Relaxed surfaces of La4CoBi2 (I4/mmm)

Miller indices refer to the conventional cell with roughly a = 5.0 Å, c = 17.8 Å. A slab's termination, or an adsorbate's site, needn't be the most stable one. Unless it was free, the lattice is the bulk crystal's, which may come from another functional.

A (001) slab with N added as an adsorbate (2 Bi, 1 Co, 4 La and 1 N atoms), relaxed in RPBE with the first 5 atoms held:
8
Lattice="5.1066 0 0 0 5.1066 0 0 0 21.747" pbc="T T F"
La 0 0 6.708
Bi 2.553 2.553 7.004
Co 0 0 9.623
La 2.553 0 9.623
La 0 2.553 9.623
N 0.93 0.93 11.055
Bi 3.106 3.106 12.526
La 0.49 0.49 13.035

A (001) slab (2 Bi, 1 Co and 4 La atoms), relaxed in RPBE with the first 5 atoms held:
7
Lattice="5.1066 0 0 0 5.1066 0 0 0 21.747" pbc="T T F"
La 0 0 6.708
Bi 2.553 2.553 7.004
Co 0 0 9.623
La 2.553 0 9.623
La 0 2.553 9.623
Bi 2.556 2.556 12.252
La 0.002 0.002 12.549
